Relaxed structures from a DFT study of the reaction Cu* + BCl3(g) → [1 B in Cu's place, with 2 Cl adsorbed]* + CuCl(g) at a top Cu atom (originally bonded to 1 O) on bare Cu2O(111)

They can include metastable forms and reference structures, such as a clean host or a free molecule. Learned potentials proposed many of the starting structures, and made any amorphous part.

A slab (BCl2Cu63O32), relaxed in r2SCAN+rVV10 with the first 48 atoms held:
98
Lattice="11.9648 0 0 -5.9824 10.3618 0 0 0 27.5" pbc="T T F"
O 3.5 1.739 6
O 9.482 1.739 6
O 0.509 6.92 6
O 6.491 6.92 6
Cu -1.04 2.603 6.627
Cu 4.942 2.603 6.627
Cu -4.031 7.784 6.627
Cu 1.951 7.784 6.627
Cu 3.378 0.077 6.687
Cu 9.361 0.077 6.687
Cu 2.124 2.662 6.716
Cu 8.107 2.662 6.716
Cu 0.387 5.258 6.687
Cu 6.369 5.258 6.687
Cu -0.867 7.843 6.716
Cu 5.116 7.843 6.716
O 0.505 3.472 7.111
O 6.487 3.472 7.111
O -2.486 8.653 7.111
O 3.496 8.653 7.111
Cu -2.011 4.684 7.224
Cu 3.971 4.684 7.224
Cu -5.002 9.865 7.224
Cu 0.98 9.865 7.224
O -0.15 0.395 8.472
O 5.833 0.395 8.472
O -3.141 5.576 8.472
O 2.841 5.576 8.472
Cu 0.05 3.676 8.914
Cu 6.032 3.676 8.914
Cu -2.941 8.857 8.914
Cu 3.041 8.857 8.914
Cu 1.334 1.229 9.211
Cu 4.325 1.218 9.158
Cu 7.316 1.229 9.211
Cu 10.307 1.218 9.158
Cu -1.658 6.41 9.211
Cu 1.334 6.399 9.158
Cu 4.325 6.41 9.211
Cu 7.316 6.399 9.158
Cu 2.772 3.872 9.252
Cu 8.754 3.872 9.252
Cu -0.219 9.053 9.252
Cu 5.763 9.053 9.252
O 2.842 2.11 9.836
O 8.824 2.11 9.836
O -0.149 7.291 9.836
O 5.833 7.291 9.836
O 5.755 3.848 10.748
O -0.314 3.953 10.711
O 2.65 8.925 10.721
O -3.258 8.963 10.727
Cu -3.106 7.171 11.225
Cu -0.268 2.21 11.32
Cu 4.173 9.823 11.306
Cu 1.217 4.725 11.388
Cu 4.248 4.69 11.379
Cu -4.772 9.848 11.363
Cu -1.775 9.854 11.401
Cu 1.204 9.876 11.406
Cu 5.664 2.147 11.493
Cu 7.214 4.736 11.459
Cu 2.758 7.229 11.484
Cu 8.576 2.189 11.646
Cu -1.77 4.757 11.564
Cu 2.806 1.886 11.66
Cu -0.33 7.177 11.653
O 11.646 0.444 11.818
Cu 5.758 7.603 11.765
O 5.688 0.386 12.045
O 2.737 5.47 12.201
O 8.666 5.562 12.217
Cu 7.672 6.833 13.28
Cu 4.076 8.348 13.441
O 2.777 1.632 13.468
O 8.426 2.259 13.472
O -0.456 7.086 13.482
Cu 5.327 6.226 13.609
Cu 8.546 0.413 13.655
Cu 11.385 0.394 13.672
Cu 1.187 2.502 13.722
Cu 10.134 2.913 13.667
B 2.807 5.308 13.671
Cu -3.408 10.179 13.739
Cu 4.142 3.007 13.824
Cu -0.087 5.275 13.778
Cu 0.99 8.176 13.751
Cu -1.976 7.996 13.888
Cu -0.766 10.193 13.886
Cu 6.699 2.153 14.147
O 4.06 4.904 14.108
Cu 6.308 8.502 14.115
O 2.502 9.041 14.109
O -0.23 3.501 14.166
O -3.675 8.453 14.309
O 1.742 5.52 14.408
Cl 5.171 1.507 15.472
Cl 5.597 10.065 15.681

A slab (BCl2Cu63O32, net moment 2 μB), relaxed in r2SCAN+rVV10 with the first 48 atoms held:
98
Lattice="11.9648 0 0 -5.9824 10.3618 0 0 0 27.5" pbc="T T F"
O 3.5 1.739 6
O 9.482 1.739 6
O 0.509 6.92 6
O 6.491 6.92 6
Cu -1.04 2.603 6.627
Cu 4.942 2.603 6.627
Cu -4.031 7.784 6.627
Cu 1.951 7.784 6.627
Cu 3.378 0.077 6.687
Cu 9.361 0.077 6.687
Cu 2.124 2.662 6.716
Cu 8.107 2.662 6.716
Cu 0.387 5.258 6.687
Cu 6.369 5.258 6.687
Cu -0.867 7.843 6.716
Cu 5.116 7.843 6.716
O 0.505 3.472 7.111
O 6.487 3.472 7.111
O -2.486 8.653 7.111
O 3.496 8.653 7.111
Cu -2.011 4.684 7.224
Cu 3.971 4.684 7.224
Cu -5.002 9.865 7.224
Cu 0.98 9.865 7.224
O -0.15 0.395 8.472
O 5.833 0.395 8.472
O -3.141 5.576 8.472
O 2.841 5.576 8.472
Cu 0.05 3.676 8.914
Cu 6.032 3.676 8.914
Cu -2.941 8.857 8.914
Cu 3.041 8.857 8.914
Cu 1.334 1.229 9.211
Cu 4.325 1.218 9.158
Cu 7.316 1.229 9.211
Cu 10.307 1.218 9.158
Cu -1.658 6.41 9.211
Cu 1.334 6.399 9.158
Cu 4.325 6.41 9.211
Cu 7.316 6.399 9.158
Cu 2.772 3.872 9.252
Cu 8.754 3.872 9.252
Cu -0.219 9.053 9.252
Cu 5.763 9.053 9.252
O 2.842 2.11 9.836
O 8.824 2.11 9.836
O -0.149 7.291 9.836
O 5.833 7.291 9.836
O -0.3 3.957 10.71
O 2.661 8.914 10.725
O -3.27 8.964 10.726
O 5.767 3.856 10.752
Cu -3.07 7.176 11.225
Cu -0.266 2.207 11.3
Cu 4.181 9.818 11.302
Cu 1.224 4.739 11.387
Cu 4.256 4.683 11.396
Cu -4.78 9.847 11.367
Cu -1.778 9.852 11.381
Cu 1.209 9.86 11.401
Cu 5.673 2.147 11.488
Cu -1.781 4.73 11.522
Cu 7.244 4.73 11.457
Cu 2.777 7.223 11.508
Cu 8.541 2.244 11.64
Cu 2.828 1.877 11.66
Cu -0.281 7.169 11.664
O 11.645 0.449 11.823
Cu 5.682 7.596 11.755
O 5.69 0.38 12.023
O 2.742 5.459 12.222
O 8.696 5.565 12.216
Cu 7.588 6.79 13.205
O 2.792 1.616 13.468
O 8.375 2.314 13.464
O -0.382 7.098 13.502
Cu 4.076 8.376 13.462
Cu 5.281 6.256 13.648
Cu 11.376 0.412 13.678
Cu 8.566 0.471 13.672
Cu 1.206 2.497 13.692
Cu 10.108 2.892 13.68
B 2.822 5.274 13.689
Cu 1.039 8.23 13.75
Cu -3.369 10.161 13.719
Cu 4.174 2.976 13.805
Cu -0.046 5.275 13.814
Cu -1.955 7.966 13.809
Cu -0.75 10.235 13.866
O -0.232 3.485 14.101
O 4.08 4.87 14.112
Cu 6.318 8.492 14.111
Cu 6.679 2.133 14.2
O -3.661 8.421 14.202
O 2.536 9.106 14.154
O 1.761 5.472 14.437
Cl 5.159 1.455 15.521
Cl 5.691 10.083 15.676
